Relaxed surfaces of TaLi4N3 (Ibca)

Miller indices refer to the conventional cell with roughly a = 4.9 Å, b = 9.7 Å, c = 14.2 Å. A slab's termination, or an adsorbate's site, needn't be the most stable one. Unless it was free, the lattice is the bulk crystal's, which may come from another functional.

A (010) slab (48 Li, 36 N and 12 Ta atoms), relaxed in r2SCAN:
96
Lattice="4.8857 0 0 0 14.0932 0 0 0 29.417" pbc="T T F"
Li 0.358 3.712 7.813
Li 4.528 10.759 7.813
Li 2.599 5.834 8.008
Li 2.286 12.88 8.008
Li 4.765 1.172 8.063
Li 0.121 8.219 8.063
N 1.259 2.289 8.72
N 3.953 4.758 8.718
N 3.626 9.335 8.72
N 0.933 11.804 8.718
N 1.345 7.004 8.839
N 3.541 14.051 8.839
Li 2.395 3.833 9.783
Li 2.491 10.879 9.783
Ta 2.304 1.156 9.854
Ta 0.036 5.904 9.883
Ta 2.582 8.202 9.854
Ta 4.849 12.95 9.883
Li 4.779 3.182 10.001
Li 0.106 10.229 10.001
N 1.163 0.001 11.025
N 3.723 7.047 11.025
N 3.237 2.304 11.057
N 0.875 4.721 11.102
N 1.649 9.351 11.057
N 4.011 11.768 11.102
Li 2.349 5.821 11.93
Li 2.536 12.868 11.93
Li 4.679 1.186 11.951
Li 0.206 8.233 11.951
Li 1.962 3.506 12.268
Li 4.397 3.513 12.324
Li 0.489 10.559 12.324
Li 2.924 10.553 12.268
Li 2.266 1.184 12.613
Li 4.777 5.842 12.636
Li 2.62 8.23 12.613
Li 0.109 12.889 12.636
N 0.867 2.31 13.489
N 3.333 4.743 13.5
N 4.019 9.356 13.489
N 1.552 11.789 13.5
N 3.652 0.012 13.581
N 1.234 7.058 13.581
Ta 0 1.141 14.708
Li 2.443 3.182 14.708
Li 0 3.868 14.708
Ta 2.443 5.91 14.708
Ta 0 8.188 14.708
Li 2.443 10.229 14.708
Li 0 10.914 14.708
Ta 2.443 12.956 14.708
N 1.234 0.012 15.836
N 3.652 7.058 15.836
N 4.019 2.31 15.928
N 1.552 4.743 15.917
N 0.867 9.356 15.928
N 3.333 11.789 15.917
Li 2.62 1.184 16.804
Li 0.109 5.842 16.781
Li 2.266 8.23 16.804
Li 4.777 12.889 16.781
Li 0.489 3.513 17.093
Li 2.924 3.506 17.149
Li 1.962 10.553 17.149
Li 4.397 10.559 17.093
Li 0.206 1.186 17.466
Li 2.536 5.821 17.487
Li 4.679 8.233 17.466
Li 2.349 12.868 17.487
N 4.011 4.721 18.315
N 0.875 11.768 18.315
N 3.723 0.001 18.392
N 1.649 2.304 18.36
N 1.163 7.047 18.392
N 3.237 9.351 18.36
Li 0.106 3.182 19.416
Li 4.779 10.229 19.416
Ta 4.849 5.904 19.534
Ta 0.036 12.95 19.534
Ta 2.582 1.156 19.563
Li 2.491 3.833 19.634
Ta 2.304 8.202 19.563
Li 2.395 10.879 19.634
N 3.541 7.004 20.578
N 1.345 14.051 20.578
N 3.626 2.289 20.697
N 0.933 4.758 20.699
N 1.259 9.335 20.697
N 3.953 11.804 20.699
Li 0.121 1.172 21.354
Li 2.286 5.834 21.409
Li 4.765 8.219 21.354
Li 2.599 12.88 21.409
Li 4.528 3.712 21.604
Li 0.358 10.759 21.604

A (010) slab (48 Li, 36 N and 12 Ta atoms), relaxed in r2SCAN with the first 40 atoms held:
96
Lattice="4.8857 0 0 0 14.0932 0 0 0 29.0743" pbc="T T F"
Li 2.56 1.204 11.946
Li 0.117 5.843 11.946
Li 2.326 8.25 11.946
Li 4.768 12.889 11.946
Li 0.454 3.523 12.289
Li 2.897 3.523 12.289
Li 1.988 10.57 12.289
Li 4.431 10.57 12.289
Li 0.117 1.204 12.632
Li 2.56 5.843 12.632
Li 4.768 8.25 12.632
Li 2.326 12.889 12.632
N 1.554 2.305 13.495
N 3.997 4.741 13.495
N 3.332 9.352 13.495
N 0.889 11.788 13.495
N 3.664 0 13.586
N 1.221 7.047 13.586
Ta 2.443 1.141 14.708
Li 0 3.181 14.708
Li 2.443 3.866 14.708
Ta 0 5.906 14.708
Ta 2.443 8.188 14.708
Li 0 10.228 14.708
Li 2.443 10.912 14.708
Ta 0 12.952 14.708
N 1.221 0 15.831
N 3.664 7.047 15.831
N 3.332 2.305 15.922
N 0.889 4.741 15.922
N 1.554 9.352 15.922
N 3.997 11.788 15.922
Li 4.768 1.204 16.785
Li 2.326 5.843 16.785
Li 0.117 8.25 16.785
Li 2.56 12.889 16.785
Li 1.988 3.523 17.128
Li 4.431 3.523 17.128
Li 0.454 10.57 17.128
Li 2.897 10.57 17.128
Li 4.466 3.213 7.677
Li 2.024 3.834 7.677
Li 0.419 10.26 7.677
Li 2.862 10.88 7.677
Li 2.343 1.109 7.853
Li 4.785 5.938 7.853
Li 2.543 8.156 7.853
Li 0.1 12.984 7.853
N 1.034 2.36 8.636
N 3.477 4.687 8.636
N 3.851 9.406 8.636
N 1.409 11.733 8.636
N 3.664 0 8.786
N 1.221 7.047 8.786
Ta 0.042 1.165 9.813
Ta 2.485 5.881 9.813
Ta 4.844 8.212 9.813
Ta 2.401 12.928 9.813
Li 2.51 3.147 9.924
Li 0.067 3.899 9.924
Li 2.376 10.194 9.924
Li 4.819 10.946 9.924
N 1.221 0 10.919
N 3.664 7.047 10.919
N 4.033 2.308 11.023
N 1.591 4.739 11.023
N 0.852 9.354 11.023
N 3.295 11.786 11.023
Li 2.332 1.245 17.529
Li 4.775 5.801 17.529
Li 2.554 8.292 17.529
Li 0.111 12.848 17.529
N 3.664 0 18.295
N 0.835 2.31 18.293
N 3.278 4.736 18.293
N 1.221 7.047 18.295
N 4.051 9.357 18.293
N 1.608 11.783 18.293
Ta 4.83 1.116 19.5
Ta 2.387 5.93 19.5
Ta 0.056 8.163 19.5
Ta 2.499 12.977 19.5
Li 2.277 3.244 19.615
Li 4.72 3.803 19.615
Li 2.609 10.29 19.615
Li 0.166 10.85 19.615
N 3.754 2.227 20.548
N 1.311 4.82 20.548
N 1.132 9.274 20.548
N 3.575 11.866 20.548
N 1.221 0 20.566
N 3.664 7.047 20.566
Li 2.345 1.349 21.435
Li 4.788 5.697 21.435
Li 2.541 8.396 21.435
Li 0.098 12.744 21.435

A (001) slab (32 Li, 24 N and 8 Ta atoms), relaxed in r2SCAN:
64
Lattice="4.8857 0 0 0 9.678 0 0 0 28.9932" pbc="T T F"
Li 4.479 0.167 7.748
Li 2.85 5.006 7.748
Li 2.257 2.419 8.253
Li 0.186 7.258 8.253
N 3.734 3.59 8.748
N 3.595 8.429 8.748
N 0.852 1.195 8.761
N 1.591 6.034 8.761
Li 2.334 0.254 9.654
Li 0.109 5.093 9.654
Ta 4.771 2.414 9.839
Ta 2.558 7.253 9.839
Li 2.5 4.535 9.933
Li 4.829 9.374 9.933
N 3.618 1.253 10.998
N 1.135 3.511 10.967
N 3.71 6.092 10.998
N 1.308 8.35 10.967
Ta 2.389 2.412 12.106
Li 4.734 4.509 12.137
Ta 0.054 7.251 12.106
Li 2.594 9.348 12.137
Li 0.096 0.365 12.241
Li 2.347 5.204 12.241
N 1.537 1.207 13.298
N 3.295 3.628 13.26
N 0.906 6.046 13.298
N 4.034 8.467 13.26
Li 4.853 2.419 14.162
Li 2.476 7.258 14.162
Li 1.973 4.833 14.524
Li 4.415 4.833 14.469
Li 0.47 9.672 14.524
Li 2.913 9.672 14.469
Li 2.41 2.419 14.831
Li 0.033 7.258 14.831
N 3.98 1.207 15.695
N 0.852 3.628 15.733
N 3.348 6.046 15.695
N 1.591 8.467 15.733
Li 2.539 0.365 16.753
Li 4.79 5.204 16.753
Ta 4.832 2.412 16.888
Li 2.291 4.509 16.856
Ta 2.496 7.251 16.888
Li 0.151 9.348 16.856
N 1.175 1.253 17.995
N 3.578 3.511 18.027
N 1.268 6.092 17.995
N 3.751 8.35 18.027
Li 0.057 4.535 19.06
Li 2.386 9.374 19.06
Ta 2.328 2.414 19.154
Ta 0.115 7.253 19.154
Li 4.777 0.254 19.339
Li 2.552 5.093 19.339
N 3.294 1.195 20.233
N 1.291 3.59 20.245
N 4.034 6.034 20.233
N 1.152 8.429 20.245
Li 4.699 2.419 20.74
Li 2.629 7.258 20.74
Li 2.036 0.167 21.245
Li 0.407 5.006 21.245

A (010) slab with H added as an adsorbate (1 H, 32 Li, 24 N and 8 Ta atoms, net moment 0.6 μB), relaxed in RPBE with the first 44 atoms held:
65
Lattice="4.9805 0 0 0 14.3249 0 0 0 24.7328" pbc="T T F"
Li 2.836 3.4 6.611
Li 4.635 10.925 6.611
Li 0.08 1.209 6.823
Li 2.411 13.115 6.823
Li 2.475 5.989 6.853
Li 0.015 8.336 6.853
N 1.498 2.308 7.463
N 3.83 4.833 7.51
N 3.641 9.492 7.51
N 0.992 12.017 7.463
N 3.735 0 7.598
N 1.245 7.162 7.684
Li 4.926 3.267 8.543
Li 2.545 11.057 8.543
Ta 2.458 1.153 8.662
Ta 4.895 5.979 8.655
Ta 2.576 8.346 8.655
Ta 0.032 13.172 8.662
Li 2.392 3.928 8.827
Li 0.098 10.397 8.827
N 1.245 0 9.805
N 3.735 7.162 9.83
N 3.335 2.342 9.887
N 0.796 4.803 9.888
N 1.694 9.522 9.888
N 4.136 11.983 9.887
Li 4.83 1.23 10.746
Li 2.641 13.095 10.746
Li 2.267 5.967 10.753
Li 0.223 8.358 10.753
Li 4.4 3.598 11.033
Li 3.07 10.727 11.033
Li 1.91 3.598 11.2
Li 0.58 10.727 11.2
Li 2.34 1.23 11.487
Li 4.757 5.967 11.48
Li 2.713 8.358 11.48
Li 0.151 13.095 11.487
N 0.845 2.342 12.346
N 3.286 4.803 12.345
N 4.185 9.522 12.345
N 1.645 11.983 12.346
N 3.735 0 12.428
N 1.245 7.162 12.403
Li 2.595 10.418 13.423
Li 4.83 3.868 13.51
Ta 2.418 6.011 13.544
Ta 4.932 1.147 13.566
Li 2.378 3.175 13.632
Ta 0.084 8.356 13.578
Ta 2.509 13.18 13.576
Li 0.058 11.09 13.692
N 3.723 7.127 14.509
N 1.221 0.001 14.642
N 3.908 2.31 14.701
N 1.159 9.458 14.725
N 1.287 4.858 14.8
N 3.472 12.015 14.761
Li 2.506 1.243 15.503
Li 2.48 8.268 15.486
Li 4.87 13.134 15.468
H 1.874 4.632 15.627
Li 4.906 6.087 15.659
Li 2.161 10.914 15.662
Li 4.902 3.358 15.929

A (010) slab with H added as an adsorbate (1 H, 32 Li, 24 N and 8 Ta atoms, net moment 0.6 μB), relaxed in RPBE with the first 44 atoms held:
65
Lattice="4.9805 0 0 0 14.3249 0 0 0 24.7328" pbc="T T F"
Li 2.836 3.4 6.611
Li 4.635 10.925 6.611
Li 0.08 1.209 6.823
Li 2.411 13.115 6.823
Li 2.475 5.989 6.853
Li 0.015 8.336 6.853
N 1.498 2.308 7.463
N 3.83 4.833 7.51
N 3.641 9.492 7.51
N 0.992 12.017 7.463
N 3.735 0 7.598
N 1.245 7.162 7.684
Li 4.926 3.267 8.543
Li 2.545 11.057 8.543
Ta 2.458 1.153 8.662
Ta 4.895 5.979 8.655
Ta 2.576 8.346 8.655
Ta 0.032 13.172 8.662
Li 2.392 3.928 8.827
Li 0.098 10.397 8.827
N 1.245 0 9.805
N 3.735 7.162 9.83
N 3.335 2.342 9.887
N 0.796 4.803 9.888
N 1.694 9.522 9.888
N 4.136 11.983 9.887
Li 4.83 1.23 10.746
Li 2.641 13.095 10.746
Li 2.267 5.967 10.753
Li 0.223 8.358 10.753
Li 4.4 3.598 11.033
Li 3.07 10.727 11.033
Li 1.91 3.598 11.2
Li 0.58 10.727 11.2
Li 2.34 1.23 11.487
Li 4.757 5.967 11.48
Li 2.713 8.358 11.48
Li 0.151 13.095 11.487
N 0.845 2.342 12.346
N 3.286 4.803 12.345
N 4.185 9.522 12.345
N 1.645 11.983 12.346
N 3.735 0 12.428
N 1.245 7.162 12.403
Li 4.891 3.94 13.415
Ta 2.576 13.161 13.546
Ta 0.005 1.146 13.569
Ta 2.387 5.979 13.584
Ta 0.036 8.302 13.564
Li 2.59 10.321 13.582
Li 0.148 11.031 13.564
Li 2.442 3.263 13.717
N 3.671 7.185 14.586
N 1.346 14.303 14.566
N 1.311 4.837 14.719
N 1.051 9.458 14.711
N 4.033 2.26 14.783
N 3.712 12.009 14.8
Li 4.944 6.015 15.429
Li 2.634 1.162 15.53
Li 2.44 8.401 15.511
H 3.12 11.771 15.62
Li 0.35 3.401 15.67
Li 0.122 13.232 15.661
Li 0.069 10.493 15.955

A (010) slab (32 Li, 24 N and 8 Ta atoms), relaxed in RPBE with the first 44 atoms held:
64
Lattice="4.9805 0 0 0 14.3249 0 0 0 24.7328" pbc="T T F"
Li 2.836 3.4 6.611
Li 4.635 10.925 6.611
Li 0.08 1.209 6.823
Li 2.411 13.115 6.823
Li 2.475 5.989 6.853
Li 0.015 8.336 6.853
N 1.498 2.308 7.463
N 3.83 4.833 7.51
N 3.641 9.492 7.51
N 0.992 12.017 7.463
N 3.735 0 7.598
N 1.245 7.162 7.684
Li 4.926 3.267 8.543
Li 2.545 11.057 8.543
Ta 2.458 1.153 8.662
Ta 4.895 5.979 8.655
Ta 2.576 8.346 8.655
Ta 0.032 13.172 8.662
Li 2.392 3.928 8.827
Li 0.098 10.397 8.827
N 1.245 0 9.805
N 3.735 7.162 9.83
N 3.335 2.342 9.887
N 0.796 4.803 9.888
N 1.694 9.522 9.888
N 4.136 11.983 9.887
Li 4.83 1.23 10.746
Li 2.641 13.095 10.746
Li 2.267 5.967 10.753
Li 0.223 8.358 10.753
Li 4.4 3.598 11.033
Li 3.07 10.727 11.033
Li 1.91 3.598 11.2
Li 0.58 10.727 11.2
Li 2.34 1.23 11.487
Li 4.757 5.967 11.48
Li 2.713 8.358 11.48
Li 0.151 13.095 11.487
N 0.845 2.342 12.346
N 3.286 4.803 12.345
N 4.185 9.522 12.345
N 1.645 11.983 12.346
N 3.735 0 12.428
N 1.245 7.162 12.403
Li 4.884 3.93 13.404
Li 2.587 10.397 13.405
Ta 4.948 1.153 13.571
Ta 2.404 5.98 13.578
Ta 0.085 8.346 13.577
Ta 2.523 13.172 13.571
Li 2.437 3.268 13.689
Li 0.053 11.058 13.69
N 3.735 7.163 14.549
N 1.244 -0.001 14.635
N 1.34 4.834 14.723
N 1.15 9.492 14.723
N 3.989 2.307 14.771
N 3.482 12.017 14.77
Li 2.568 1.21 15.409
Li 4.965 5.991 15.381
Li 2.505 8.336 15.379
Li 4.899 13.117 15.412
Li 0.347 3.4 15.621
Li 2.143 10.925 15.621
